Relaxed surfaces of CuSbS (Pnma)

Miller indices refer to the conventional cell with roughly a = 12.1 Å, b = 4.0 Å, c = 5.7 Å. A slab's termination, or an adsorbate's site, needn't be the most stable one. Unless it was free, the lattice is the bulk crystal's, which may come from another functional.

A (201) slab (24 Cu, 24 S and 24 Sb atoms), relaxed in r2SCAN:
72
Lattice="7.9916 0 0 0 16.4407 0 0 0 25.8742" pbc="T T F"
Sb 2.478 10.56 7.606
Sb 7.52 10.572 7.588
Sb 3.005 2.989 7.845
Sb 6.982 3.004 7.9
S 4.994 14.107 7.958
S 0.999 14.18 8.041
Cu 3.001 13.019 8.113
Cu 6.987 13.024 8.108
Cu 4.995 16.221 8.631
S 1.002 6.313 8.741
Cu 0.999 16.279 8.69
S 4.989 6.347 8.774
S 3.012 0.764 8.959
S 6.978 0.761 8.977
Cu 7.002 7.13 9.443
Cu 2.984 7.127 9.484
Sb 1.024 4.038 9.596
Sb 4.967 4.061 9.607
S 7.05 9.411 9.729
S 2.936 9.404 9.755
Sb 0.999 12.631 10.089
Sb 4.998 12.673 10.095
Cu 4.997 10.055 10.532
Cu 0.991 9.906 10.827
Cu 3.005 0.54 11.265
Cu 6.983 0.541 11.282
Sb 2.986 14.346 11.395
Sb 7.006 14.35 11.397
Sb 7.002 6.785 12.043
Sb 2.988 6.734 12.1
S 1.005 1.261 12.194
S 4.988 1.279 12.204
Cu 1.039 3.552 12.164
Cu 4.954 3.566 12.172
S 6.995 4.437 12.843
S 4.998 10.209 12.821
S 0.997 10.208 13.031
S 2.994 4.436 13.053
Cu 3.038 11.079 13.702
Cu 6.953 11.093 13.71
S 3.004 13.365 13.67
S 6.987 13.383 13.68
Sb 0.99 7.859 13.832
Sb 5.003 7.911 13.774
Sb 0.985 0.295 14.477
Sb 5.005 0.299 14.48
Cu 1.008 14.103 14.592
Cu 4.987 14.105 14.609
Cu 7 4.739 15.047
Cu 2.995 4.589 15.343
Sb 2.993 1.971 15.779
Sb 6.992 2.014 15.785
S 0.942 5.233 16.146
S 5.055 5.24 16.119
Sb 3.025 10.583 16.267
Sb 6.968 10.607 16.278
Cu 0.99 7.515 16.431
Cu 5.007 7.518 16.39
S 1.014 13.883 16.898
S 4.98 13.881 16.915
S 3.003 8.298 17.1
S 6.989 8.331 17.133
Cu 6.993 14.806 17.184
Cu 2.996 14.864 17.243
S 6.993 0.464 17.833
Cu 1.005 1.621 17.766
Cu 4.99 1.626 17.761
S 2.998 0.538 17.916
Sb 1.01 11.641 17.974
Sb 4.986 11.655 18.029
Sb 0.472 4.073 18.286
Sb 5.513 4.085 18.268

A (201) slab with S4 beyond the crystal's formula (22 Cu, 26 S and 22 Sb atoms), relaxed in r2SCAN:
70
Lattice="7.9916 0 0 0 16.4407 0 0 0 30.4414" pbc="T T F"
S 2.403 11.275 8.822
Cu 2.936 13.078 9.936
Sb 1.613 9.493 10.05
Sb 2.991 2.997 10.209
Sb 6.978 2.973 10.211
S 4.892 14.01 10.377
S 0.953 14.039 10.461
Cu 4.974 16.144 10.933
Cu 0.992 16.165 10.994
S 1 6.246 11.123
S 5.019 6.29 11.115
S 2.987 0.717 11.211
S 6.969 0.696 11.221
Cu 7.009 7.167 11.811
Cu 3.008 7.033 11.854
S 7.005 9.401 11.922
Sb 0.988 3.971 11.974
Sb 4.989 4.017 11.965
S 3.074 9.33 12.082
Sb 1.019 12.784 12.532
Sb 4.994 12.8 12.479
Cu 0.994 10.067 12.689
Cu 5.091 10.204 12.724
Cu 2.995 0.567 13.503
Cu 7.004 0.576 13.517
Sb 3.011 14.397 13.79
Sb 7.003 14.397 13.75
S 4.998 1.307 14.423
Sb 2.992 6.682 14.426
Sb 6.998 6.75 14.376
S 1.009 1.302 14.455
Cu 0.98 3.603 14.563
Cu 4.999 3.606 14.552
S 4.999 10.235 15.042
S 1.007 10.181 15.063
S 2.993 4.409 15.4
S 6.984 4.463 15.378
Cu 2.993 11.039 15.889
Cu 7.012 11.042 15.878
Sb 4.999 7.963 16.015
S 2.994 13.338 16.018
S 6.982 13.343 15.986
Sb 0.993 7.895 16.065
Sb 0.989 0.247 16.691
Sb 4.981 0.247 16.651
Cu 0.988 14.069 16.924
Cu 4.997 14.078 16.938
Cu 2.901 4.44 17.718
Cu 6.998 4.578 17.752
Sb 6.973 1.861 17.91
Sb 2.998 1.845 17.963
S 4.917 5.315 18.36
S 0.987 5.244 18.519
Sb 3.003 10.627 18.476
Sb 7.004 10.673 18.467
Cu 0.983 7.477 18.63
Cu 4.983 7.611 18.587
S 1.022 13.949 19.22
S 5.004 13.928 19.23
S 2.973 8.354 19.326
S 6.992 8.399 19.319
Cu 7 14.92 19.447
Cu 3.018 14.941 19.508
S 7.038 0.606 19.98
S 3.099 0.634 20.064
Sb 5 11.648 20.232
Sb 1.014 11.671 20.23
Sb 6.378 5.151 20.392
Cu 5.056 1.566 20.506
S 5.588 3.369 21.619

A (201) slab with S2Sb2 beyond the crystal's formula (22 Cu, 24 S and 24 Sb atoms), relaxed in r2SCAN:
70
Lattice="7.9916 0 0 0 16.4407 0 0 0 25.8742" pbc="T T F"
Sb 3.533 10.375 7.489
Sb 2.939 2.952 7.895
Sb 6.948 2.958 7.894
Cu 2.981 12.882 7.9
Sb 6.26 10.917 8.109
S 1.015 13.923 8.063
S 4.925 14.026 8.176
Cu 0.977 16.073 8.61
S 0.975 6.3 8.739
S 4.919 6.261 8.72
Cu 4.951 16.166 8.686
S 2.945 0.688 8.926
S 6.98 0.666 8.888
Cu 6.928 6.971 9.446
Cu 2.955 7.125 9.502
Sb 0.955 4.036 9.623
Sb 4.936 4.006 9.625
S 7.01 9.235 9.745
S 3.037 9.416 9.73
Sb 0.991 12.708 10.182
Sb 5.036 12.865 10.315
Cu 1.002 10.058 10.527
Cu 5.098 10.253 10.578
Cu 2.973 0.572 11.226
Cu 6.998 0.593 11.179
Sb 2.922 14.386 11.521
Sb 7.087 14.425 11.501
S 0.982 1.319 12.147
S 4.994 1.297 12.116
Sb 2.984 6.746 12.101
Sb 6.996 6.72 12.086
Cu 0.948 3.604 12.191
Cu 4.962 3.595 12.211
S 1.036 10.205 12.822
S 5.043 10.212 12.863
S 2.948 4.432 13.011
S 6.955 4.44 13.052
Cu 3.03 11.049 13.663
Cu 7.044 11.041 13.683
S 7.01 13.325 13.727
Sb 0.995 7.924 13.788
Sb 5.008 7.898 13.774
S 2.998 13.348 13.758
Sb 0.905 0.22 14.373
Sb 5.07 0.258 14.353
Cu 5.019 14.072 14.648
Cu 0.993 14.052 14.695
Cu 2.894 4.392 15.296
Cu 6.99 4.587 15.347
Sb 2.955 1.78 15.559
Sb 7 1.937 15.692
S 4.954 5.229 16.145
S 0.982 5.41 16.129
Sb 3.055 10.638 16.249
Sb 7.037 10.609 16.252
Cu 5.036 7.52 16.372
Cu 1.063 7.673 16.428
S 5.047 13.957 16.948
S 1.012 13.979 16.986
S 7.017 8.345 17.135
S 3.072 8.383 17.155
Cu 3.041 14.92 17.188
Cu 7.014 15.012 17.264
S 3.067 0.618 17.699
S 6.977 0.722 17.811
Sb 1.732 3.727 17.765
Cu 5.01 1.762 17.974
Sb 1.043 11.687 17.98
Sb 5.052 11.693 17.979
Sb 4.459 4.269 18.385

A (201) slab with Sb2 beyond the crystal's formula (24 Cu, 24 S and 26 Sb atoms), relaxed in r2SCAN:
74
Lattice="7.9916 0 0 0 16.4407 0 0 0 27.8206" pbc="T T F"
Sb 0.996 3.584 7.235
Sb 6.675 2.548 8.371
Sb 3.315 2.552 8.361
Cu 2.86 5.073 8.696
Cu 7.128 5.071 8.699
Sb 3.021 11.672 8.845
Sb 6.969 11.667 8.839
S 4.995 6.116 9.078
S 0.998 6.382 9.153
Cu 4.996 8.282 9.572
Cu 0.999 8.54 9.687
S 0.998 14.998 9.712
S 4.996 15.022 9.686
S 3.047 9.387 9.862
S 6.943 9.388 9.868
Cu 2.998 15.816 10.447
Cu 6.993 15.812 10.461
Sb 0.995 12.719 10.56
Sb 4.999 12.76 10.573
S 2.983 1.666 10.666
S 7.009 1.659 10.676
Sb 0.995 4.97 11.238
Sb 4.997 4.939 11.288
Cu 1.001 2.321 11.579
Cu 4.995 2.287 11.603
Cu 2.999 9.236 12.155
Cu 6.991 9.245 12.163
Sb 2.999 6.613 12.478
Sb 6.989 6.619 12.484
Sb 2.998 15.45 13.039
S 1.002 9.978 13.095
S 4.992 9.98 13.102
Cu 1 12.268 13.129
Cu 4.992 12.27 13.139
Sb 6.991 15.423 13.056
S 0.997 2.432 13.844
S 4.998 2.404 13.871
S 2.993 13.139 13.949
S 6.995 13.11 13.977
Cu 2.999 3.273 14.682
Cu 6.992 3.274 14.691
S 3 5.563 14.719
S 6.989 5.565 14.726
Sb 1.001 0.119 14.764
Sb 4.993 0.093 14.782
Sb 1.002 8.924 15.336
Sb 4.992 8.93 15.343
Cu 1.001 6.298 15.658
Cu 4.993 6.307 15.665
Cu 6.991 13.222 16.241
Cu 2.996 13.255 16.218
Sb 2.994 10.604 16.533
Sb 6.997 10.573 16.583
S 0.983 13.883 17.145
Sb 2.993 2.783 17.247
S 5.009 13.877 17.154
Sb 6.996 2.824 17.261
Cu 0.999 16.171 17.36
Cu 4.994 16.167 17.373
S 1.048 6.155 17.953
S 4.945 6.156 17.959
S 2.995 0.52 18.134
S 6.993 0.544 18.109
Cu 6.993 7.003 18.134
Cu 2.996 7.26 18.248
S 6.993 9.161 18.668
S 2.997 9.426 18.743
Sb 1.023 3.876 18.982
Sb 4.971 3.871 18.975
Cu 0.863 10.472 19.122
Cu 5.132 10.47 19.124
Sb 1.317 12.995 19.449
Sb 4.677 12.99 19.459
Sb 6.996 11.958 20.585

A (201) slab with Cu2Sb2 beyond the crystal's formula (28 Cu, 26 S and 28 Sb atoms), relaxed in r2SCAN:
82
Lattice="7.9916 0 0 0 16.4407 0 0 0 29.1149" pbc="T T F"
S 2.974 1.519 7.588
Sb 1.019 5.285 7.558
Sb 4.964 5.294 7.555
Cu 1.653 3.044 8.506
Cu 4.314 3.044 8.474
Sb 6.989 6.53 9.021
Sb 2.99 6.608 9.006
Sb 2.996 15.9 8.961
Cu 6.986 9.048 9.445
Sb 6.995 15.459 9.413
Cu 2.989 9.112 9.472
S 0.977 10.074 9.746
S 5.003 10.065 9.772
Cu 1.021 12.277 10.253
Cu 4.96 12.274 10.261
S 0.931 2.485 10.53
S 5.068 2.497 10.489
S 2.99 13.183 10.533
S 6.987 13.19 10.491
Sb 4.897 0.086 11.04
Sb 1.103 0.066 11.051
Cu 3.003 3.32 11.093
Cu 6.989 3.39 11.24
S 2.994 5.6 11.339
S 6.994 5.636 11.389
Sb 1.019 8.895 11.969
Sb 4.979 8.891 11.995
Cu 1.016 6.28 12.275
Cu 4.976 6.266 12.27
Cu 3.005 13.148 12.759
Cu 6.995 13.161 12.782
Sb 7 10.535 13.173
Sb 2.994 10.563 13.208
Sb 3.02 2.892 13.667
Sb 6.97 2.883 13.742
S 1.004 13.867 13.721
S 4.999 13.893 13.702
Cu 1.01 16.153 13.682
Cu 4.985 16.173 13.674
S 6.995 0.541 14.528
S 2.996 0.573 14.54
S 0.997 6.333 14.587
S 4.995 6.3 14.575
Sb 1.022 3.991 15.373
Sb 4.971 3.982 15.448
Cu 3.007 7.141 15.441
Cu 6.982 7.161 15.433
S 2.993 9.421 15.413
S 6.988 9.447 15.394
Sb 0.992 12.779 15.942
Sb 4.998 12.751 15.907
Cu 0.997 10.153 16.333
Cu 4.986 10.166 16.356
Cu 3.015 0.607 16.845
Cu 6.976 0.593 16.839
Sb 3.013 14.423 17.12
Sb 6.972 14.418 17.146
S 0.998 1.238 17.726
S 4.997 1.274 17.776
Cu 1.002 3.484 17.875
Cu 4.988 3.553 18.022
Sb 3.095 6.787 18.075
Sb 6.889 6.808 18.064
S 2.923 4.377 18.626
S 7.061 4.388 18.584
S 1.005 10.124 18.624
S 5.002 10.131 18.582
Cu 3.032 11.04 18.854
Cu 6.971 11.037 18.862
S 2.989 13.248 19.343
S 7.015 13.24 19.369
Cu 5.002 14.201 19.643
Sb 0.997 7.855 19.702
Cu 1.006 14.266 19.67
Sb 1.002 0.343 20.094
Sb 5.002 0.265 20.109
Sb 4.995 7.414 20.154
Cu 3.678 3.829 20.641
Cu 6.338 3.829 20.609
S 5.017 5.354 21.527
Sb 3.027 1.579 21.56
Sb 6.973 1.588 21.557

A (201) slab with Sb2 beyond the crystal's formula (12 Cu, 12 S and 14 Sb atoms), relaxed in r2SCAN:
38
Lattice="3.9958 0 0 0 16.4407 0 0 0 27.8206" pbc="T T F"
Sb 0.999 0.744 7.535
Sb 2.997 2.553 8.471
Cu 2.997 5.104 8.81
Sb 2.997 11.567 8.895
S 0.999 6.047 9.137
S 0.999 15.582 9.418
Cu 0.999 8.26 9.555
S 2.997 9.172 9.8
Sb 0.999 12.713 10.496
Cu 2.997 16.025 10.515
S 2.997 1.872 10.822
Sb 0.999 5.054 11.459
Cu 0.999 2.482 11.725
Cu 2.997 9.261 12.072
Sb 2.997 6.709 12.629
S 0.999 10.01 12.973
Cu 0.999 12.259 13.028
Sb 2.997 15.47 13.023
S 2.997 13.13 13.834
S 0.999 2.412 13.987
Sb 0.999 0.072 14.797
Cu 2.997 3.283 14.793
S 2.997 5.533 14.848
Sb 0.999 8.834 15.191
Cu 0.999 6.282 15.748
Cu 2.997 13.06 16.096
Sb 2.997 10.489 16.362
S 0.999 13.671 16.998
Sb 2.997 2.83 17.325
Cu 0.999 15.958 17.306
S 0.999 6.37 18.021
Cu 2.997 7.283 18.265
S 2.997 16.401 18.402
S 2.997 9.496 18.683
Sb 0.999 3.975 18.926
Cu 0.999 10.439 19.011
Sb 0.999 12.99 19.35
Sb 2.997 14.799 20.286

A (201) slab with Cu2Sb4 beyond the crystal's formula (26 Cu, 24 S and 28 Sb atoms), relaxed in r2SCAN:
78
Lattice="7.9916 0 0 0 16.4407 0 0 0 27.8206" pbc="T T F"
Sb 0.999 1.537 6.824
Sb 4.98 0.933 7.357
Cu 1.022 16.02 8.28
Sb 3.006 2.713 8.407
Sb 6.97 2.696 8.408
Cu 3.004 5.226 8.821
Cu 6.982 5.211 8.817
Sb 3.142 11.686 8.885
Sb 6.902 11.66 8.877
S 0.995 6.19 9.106
S 4.995 6.211 9.126
S 4.96 15.64 9.095
Cu 1.006 8.386 9.569
Cu 4.995 8.39 9.622
S 2.997 9.329 9.839
S 6.999 9.318 9.836
S 0.93 14.96 10.116
Cu 3.036 15.946 10.338
Cu 6.822 15.937 10.438
Sb 1.017 12.518 10.569
Sb 5.031 12.833 10.602
S 2.951 1.767 10.697
S 7.002 1.758 10.7
Sb 0.994 5.022 11.348
Sb 4.983 5.003 11.341
Cu 0.979 2.433 11.629
Cu 4.978 2.384 11.609
Cu 2.994 9.259 12.124
Cu 6.996 9.265 12.122
Sb 2.997 6.669 12.546
Sb 6.978 6.679 12.511
S 4.995 9.983 13.047
Sb 3.084 15.431 12.961
S 0.997 9.968 13.095
Cu 5.003 12.236 13.109
Cu 1.01 12.255 13.144
Sb 6.912 15.487 13.108
S 0.995 2.408 13.905
S 4.98 2.414 13.894
S 3.012 13.128 13.927
S 6.997 13.134 13.916
Sb 1.079 0.056 14.712
Cu 2.989 3.307 14.712
Cu 6.981 3.287 14.677
S 6.994 5.575 14.726
S 2.997 5.56 14.774
Sb 4.908 0.111 14.86
Sb 1.013 8.863 15.31
Sb 4.995 8.874 15.274
Cu 0.996 6.278 15.698
Cu 4.997 6.284 15.696
Cu 7.013 13.11 16.192
Cu 3.013 13.158 16.212
Sb 3.008 10.54 16.48
Sb 6.998 10.52 16.473
S 0.99 13.785 17.12
S 5.041 13.776 17.124
Sb 2.961 2.709 17.219
Sb 6.974 3.025 17.252
Cu 1.17 16.047 17.382
Cu 4.956 16.038 17.483
S 7.061 0.583 17.705
S 0.993 6.225 17.985
S 4.995 6.213 17.982
Cu 2.997 7.152 18.199
Cu 6.985 7.156 18.251
S 2.996 9.332 18.695
S 6.996 9.353 18.715
S 3.032 16.343 18.726
Sb 1.09 3.882 18.943
Sb 4.85 3.857 18.936
Cu 1.009 10.332 19.004
Cu 4.988 10.317 19
Sb 1.021 12.847 19.413
Sb 4.986 12.829 19.414
Cu 6.969 15.964 19.541
Sb 3.011 14.61 20.464
Sb 6.992 14.005 20.996

A (201) slab with Cu2S2 beyond the crystal's formula (24 Cu, 24 S and 22 Sb atoms), relaxed in r2SCAN:
70
Lattice="7.9916 0 0 0 16.4407 0 0 0 25.8742" pbc="T T F"
Sb 3.055 3.005 7.894
Sb 7.096 2.979 7.906
Sb 4.169 10.14 7.965
Cu 3.487 12.567 8.059
S 1.585 13.892 8.069
Cu 7.437 13.867 8.185
S 5.287 14.067 8.255
Cu 1.062 16.044 8.542
Cu 5.016 16.235 8.717
S 0.933 6.323 8.791
S 4.978 6.29 8.79
S 3.021 0.721 8.898
S 7.098 0.668 8.86
Cu 2.963 7.024 9.526
Cu 6.938 7.259 9.479
S 6.855 9.508 9.507
Sb 5.058 4.011 9.636
Sb 1.067 4.056 9.653
S 2.769 9.298 9.797
Sb 0.949 12.712 10.282
Sb 4.922 12.747 10.406
Cu 4.888 9.942 10.477
Cu 0.755 10.114 10.562
Cu 2.977 0.589 11.2
Cu 6.999 0.598 11.161
Sb 2.893 14.412 11.546
Sb 6.966 14.422 11.528
S 0.975 1.33 12.124
S 4.993 1.305 12.1
Sb 2.989 6.718 12.119
Sb 7.007 6.789 12.056
Cu 1.065 3.618 12.234
Cu 5.061 3.604 12.22
S 4.925 10.202 12.784
S 0.935 10.156 12.859
S 7.056 4.488 13.015
S 3.066 4.442 13.09
Cu 6.927 11.027 13.64
Cu 2.931 11.04 13.654
Sb 0.984 7.856 13.819
Sb 5.003 7.927 13.755
S 2.999 13.34 13.774
S 7.016 13.315 13.751
Sb 1.026 0.222 14.347
Sb 5.099 0.232 14.328
Cu 0.992 14.046 14.713
Cu 5.014 14.055 14.675
Cu 7.236 4.531 15.312
Cu 3.104 4.703 15.397
Sb 3.069 1.898 15.469
Sb 7.042 1.932 15.593
S 5.223 5.346 16.077
Sb 2.934 10.634 16.238
Sb 6.925 10.589 16.221
Cu 5.029 7.62 16.348
S 1.137 5.137 16.367
Cu 1.054 7.386 16.395
S 4.971 13.924 16.976
S 0.894 13.977 17.014
S 7.059 8.322 17.083
S 3.013 8.354 17.084
Cu 2.975 14.85 17.157
Cu 6.93 15.041 17.333
S 2.705 0.577 17.619
Cu 0.555 0.777 17.689
S 6.407 0.752 17.806
Cu 4.505 2.078 17.815
Sb 3.822 4.504 17.91
Sb 4.937 11.639 17.98
Sb 0.895 11.666 17.968

A (201) slab with Cu2Sb2 beyond the crystal's formula (26 Cu, 24 S and 26 Sb atoms), relaxed in r2SCAN:
76
Lattice="7.9916 0 0 0 16.4407 0 0 0 27.8206" pbc="T T F"
Sb 1 1.688 6.85
Cu 1 16.106 8.206
Sb 3.195 2.728 8.365
Sb 6.793 2.728 8.364
Sb 3.018 11.653 8.849
Sb 6.972 11.661 8.834
Cu 3.019 5.196 8.875
Cu 6.975 5.197 8.87
S 1.002 6.238 9.068
S 4.997 6.315 9.077
Cu 0.997 8.395 9.602
Cu 4.994 8.459 9.644
S 4.999 14.993 9.594
S 2.985 9.38 9.89
S 7.003 9.386 9.874
S 0.985 14.986 10.011
Cu 3.075 15.863 10.418
Cu 6.899 15.869 10.469
S 3.015 1.686 10.612
S 6.974 1.692 10.613
Sb 0.993 12.578 10.601
Sb 5 12.761 10.577
Sb 0.997 4.96 11.231
Sb 4.984 4.964 11.212
Cu 0.998 2.343 11.515
Cu 4.994 2.305 11.579
Cu 2.994 9.233 12.189
Cu 6.991 9.237 12.172
Sb 6.987 6.623 12.442
Sb 2.992 6.611 12.479
Sb 3.036 15.42 13.021
S 0.993 9.959 13.134
S 4.996 9.991 13.103
Sb 6.955 15.448 13.091
Cu 0.983 12.247 13.194
Cu 5.007 12.278 13.165
S 0.999 2.404 13.812
S 4.998 2.423 13.851
S 2.993 13.12 13.969
S 6.993 13.138 14.009
Cu 7.008 3.296 14.627
Sb 1.037 0.094 14.73
Cu 2.985 3.265 14.656
S 2.995 5.552 14.717
S 6.999 5.583 14.686
Sb 4.956 0.123 14.799
Sb 5 8.931 15.342
Sb 1.005 8.92 15.379
Cu 1 6.306 15.648
Cu 4.997 6.31 15.632
Cu 2.997 13.238 16.242
Cu 6.994 13.2 16.306
Sb 3.008 10.579 16.609
Sb 6.995 10.583 16.59
Sb 2.991 2.782 17.244
Sb 6.999 2.965 17.22
S 1.018 13.85 17.207
S 4.977 13.856 17.209
Cu 1.092 16.114 17.352
Cu 4.917 16.12 17.403
S 7.006 0.557 17.81
S 0.989 6.156 17.947
S 5.007 6.163 17.931
S 2.992 0.55 18.227
Cu 2.998 7.084 18.176
Cu 6.994 7.148 18.218
S 2.995 9.228 18.743
S 6.99 9.305 18.752
Cu 4.972 10.347 18.946
Sb 1.02 3.882 18.987
Sb 4.974 3.89 18.972
Cu 1.017 10.346 18.951
Sb 1.198 12.815 19.457
Sb 4.796 12.814 19.456
Cu 6.992 15.877 19.615
Sb 6.991 13.855 20.971

A (201) slab with S2Sb2 beyond the crystal's formula (26 Cu, 28 S and 28 Sb atoms), relaxed in r2SCAN:
82
Lattice="7.9916 0 0 0 16.4407 0 0 0 28.2745" pbc="T T F"
Sb 2.978 15.42 7.087
Sb 7.013 15.42 7.083
S 0.999 2.377 7.722
S 4.995 2.364 7.74
S 2.866 13.165 8.067
S 7.126 13.163 8.06
Cu 2.998 3.223 8.326
Cu 6.991 3.224 8.326
Cu 4.996 13.133 8.289
Sb 4.996 0.127 8.773
Sb 0.998 0.162 8.787
Sb 0.999 8.741 9.221
Sb 4.994 8.742 9.216
S 2.997 5.28 9.352
S 6.992 5.278 9.355
Cu 0.999 6.216 9.892
Cu 4.994 6.219 9.89
Cu 3.025 13.018 10.339
Cu 6.964 13.016 10.331
Sb 2.998 10.259 10.491
Sb 6.991 10.258 10.49
Sb 6.994 3.045 11.003
Sb 2.996 3.05 11.001
S 0.995 13.794 11.256
S 4.998 13.796 11.303
Cu 0.999 16.122 11.423
Cu 4.996 16.137 11.427
S 6.994 0.546 12.186
S 2.996 0.552 12.179
S 0.999 6.411 12.202
S 4.995 6.41 12.2
Sb 0.999 4.024 12.792
Sb 4.995 4.022 12.791
Cu 2.998 7.236 12.948
Cu 6.992 7.235 12.947
S 2.997 9.506 12.921
S 6.993 9.504 12.921
Sb 0.994 12.78 13.511
Sb 5 12.772 13.565
Cu 0.999 10.176 13.826
Cu 4.994 10.167 13.831
Cu 2.997 0.592 14.443
Cu 6.992 0.582 14.448
Sb 2.992 14.428 14.709
Sb 6.998 14.419 14.763
Cu 1 3.524 15.327
Cu 4.994 3.523 15.327
S 0.999 1.255 15.353
S 4.995 1.253 15.353
Sb 2.996 6.737 15.484
Sb 6.993 6.735 15.482
S 2.997 4.349 16.074
S 6.993 4.348 16.073
S 0.997 10.212 16.088
S 4.996 10.207 16.096
Cu 2.996 11.062 16.848
Cu 6.993 11.077 16.852
S 2.993 13.403 16.971
S 6.996 13.405 17.019
Sb 0.998 7.714 17.271
Sb 4.995 7.709 17.273
Sb 1 0.501 17.784
Sb 4.994 0.5 17.784
Cu 1.027 14.183 17.944
Cu 4.967 14.181 17.936
Cu 2.997 4.54 18.385
Cu 6.993 4.543 18.383
S 1 5.481 18.92
S 4.994 5.479 18.922
Sb 2.997 2.017 19.059
Sb 6.993 2.018 19.053
Sb 2.995 10.632 19.502
Sb 6.993 10.596 19.487
Cu 1.001 7.535 19.949
Cu 4.994 7.536 19.948
Cu 2.995 14.066 19.985
S 0.866 14.036 20.215
S 5.126 14.035 20.207
S 2.997 8.395 20.535
S 6.993 8.382 20.553
Sb 0.978 11.78 21.191
Sb 5.014 11.78 21.188

A (201) slab with S2 beyond the crystal's formula (10 Cu, 12 S and 10 Sb atoms), relaxed in r2SCAN:
32
Lattice="3.9958 0 0 0 16.4407 0 0 0 24.1705" pbc="T T F"
Sb 2.997 15.52 7.033
S 0.999 10.057 7.325
Cu 0.999 12.175 7.821
S 0.999 2.457 7.946
S 2.997 13.234 8.04
Cu 2.997 3.33 8.633
Sb 0.999 0.163 8.759
S 2.997 5.523 9.032
Sb 0.999 8.852 9.361
Cu 0.999 6.163 9.742
Cu 2.997 13.076 10.337
Sb 2.997 10.454 10.653
Sb 2.997 2.889 11.214
S 0.999 13.833 11.244
Cu 0.999 16.15 11.317
S 2.997 0.543 12.118
S 0.999 6.33 12.053
Cu 2.997 7.164 12.854
S 2.997 9.481 12.926
Sb 0.999 3.984 12.956
Sb 0.999 12.86 13.517
Cu 0.999 10.237 13.834
Cu 2.997 0.711 14.429
Sb 2.997 14.462 14.809
S 0.999 1.35 15.139
Sb 2.997 6.711 15.411
Cu 0.999 3.543 15.537
S 0.999 10.08 16.13
S 2.997 4.416 16.224
Cu 2.997 11.139 16.35
S 2.997 13.257 16.845
Sb 0.999 7.794 17.138

A (201) slab with Cu2Sb4 beyond the crystal's formula (26 Cu, 24 S and 28 Sb atoms), relaxed in r2SCAN:
78
Lattice="3.9958 0 0 0 32.8813 0 0 0 27.8206" pbc="T T F"
Sb 0.999 1.512 6.638
Sb 0.999 17.283 7.543
Cu 0.999 32.404 8.048
Sb 2.997 2.708 8.21
Sb 2.997 19.064 8.521
Cu 2.997 5.196 8.712
Sb 2.997 11.688 8.842
Cu 2.997 21.613 8.871
Sb 2.997 27.988 8.891
S 0.999 6.186 9.018
S 0.999 22.563 9.203
S 0.999 15.643 9.403
Cu 0.999 8.374 9.493
S 2.997 9.29 9.715
Cu 0.999 24.751 9.672
S 2.997 25.71 9.934
S 0.999 31.364 9.898
S 2.997 1.694 10.51
Sb 0.999 12.787 10.476
Cu 2.997 16.063 10.512
Cu 2.997 32.327 10.47
Sb 0.999 28.99 10.648
S 2.997 18.342 10.863
Sb 0.999 4.969 11.223
Cu 0.999 2.352 11.446
Sb 0.999 21.518 11.51
Cu 0.999 18.947 11.766
Cu 2.997 9.229 11.99
Cu 2.997 25.734 12.233
Sb 2.997 6.632 12.424
Sb 2.997 23.166 12.687
S 0.999 9.973 12.918
Cu 0.999 12.231 12.987
Sb 2.997 15.47 13.018
Sb 2.997 31.866 13.077
S 0.999 26.453 13.17
Cu 0.999 28.73 13.268
S 0.999 2.395 13.745
S 2.997 13.113 13.794
S 0.999 18.87 14.026
S 2.997 29.588 14.075
Cu 2.997 3.253 14.552
Sb 0.999 0.117 14.743
S 2.997 5.53 14.651
Sb 0.999 16.513 14.803
Cu 2.997 19.752 14.834
S 2.997 22.01 14.903
Sb 0.999 8.817 15.133
Sb 0.999 25.351 15.396
Cu 0.999 6.249 15.587
Cu 0.999 22.755 15.83
Cu 2.997 13.036 16.054
Sb 2.997 10.465 16.311
Cu 2.997 29.631 16.374
Sb 2.997 27.015 16.598
S 0.999 13.641 16.958
Sb 2.997 2.993 17.172
Cu 0.999 15.92 17.308
Sb 2.997 19.196 17.345
S 0.999 30.289 17.31
Cu 0.999 32.538 17.35
S 2.997 0.62 17.923
S 0.999 6.273 17.887
Cu 2.997 7.232 18.148
S 0.999 22.693 18.105
Cu 2.997 23.61 18.328
S 2.997 16.34 18.418
S 2.997 9.42 18.617
S 2.997 25.798 18.803
Sb 0.999 3.995 18.929
Cu 0.999 10.37 18.95
Sb 0.999 20.296 18.979
Cu 0.999 26.787 19.109
Sb 0.999 12.919 19.3
Sb 0.999 29.276 19.611
Cu 2.997 32.46 19.773
Sb 2.997 14.7 20.277
Sb 2.997 30.471 21.183

A (201) slab with Cu2Sb2 beyond the crystal's formula (14 Cu, 12 S and 14 Sb atoms), relaxed in r2SCAN:
40
Lattice="3.9958 0 0 0 16.4407 0 0 0 27.8206" pbc="T T F"
Sb 0.999 1.579 6.663
Cu 0.999 16.013 8.048
Sb 2.997 2.752 8.249
Cu 2.997 5.232 8.775
Sb 2.997 11.628 8.843
S 0.999 6.231 9.082
Cu 0.999 8.392 9.613
S 2.997 9.342 9.857
S 0.999 14.965 9.892
S 2.997 1.721 10.542
Cu 2.997 15.918 10.473
Sb 0.999 12.586 10.616
Sb 0.999 4.978 11.273
Cu 0.999 2.363 11.487
Cu 2.997 9.238 12.157
Sb 2.997 6.635 12.481
S 0.999 9.972 13.104
Sb 2.997 15.429 13.073
Cu 0.999 12.261 13.222
S 0.999 2.413 13.786
S 2.997 13.129 14.035
Cu 2.997 3.281 14.599
Sb 0.999 0.114 14.748
S 2.997 5.57 14.717
Sb 0.999 8.908 15.339
Cu 0.999 6.304 15.663
Cu 2.997 13.18 16.333
Sb 2.997 10.565 16.548
Sb 2.997 2.956 17.205
S 0.999 13.822 17.278
Cu 0.999 16.065 17.347
S 2.997 0.577 17.928
S 0.999 6.2 17.963
Cu 2.997 7.15 18.208
S 2.997 9.312 18.739
Sb 0.999 3.915 18.978
Cu 0.999 10.311 19.046
Sb 0.999 12.791 19.572
Cu 2.997 15.97 19.773
Sb 2.997 13.964 21.158
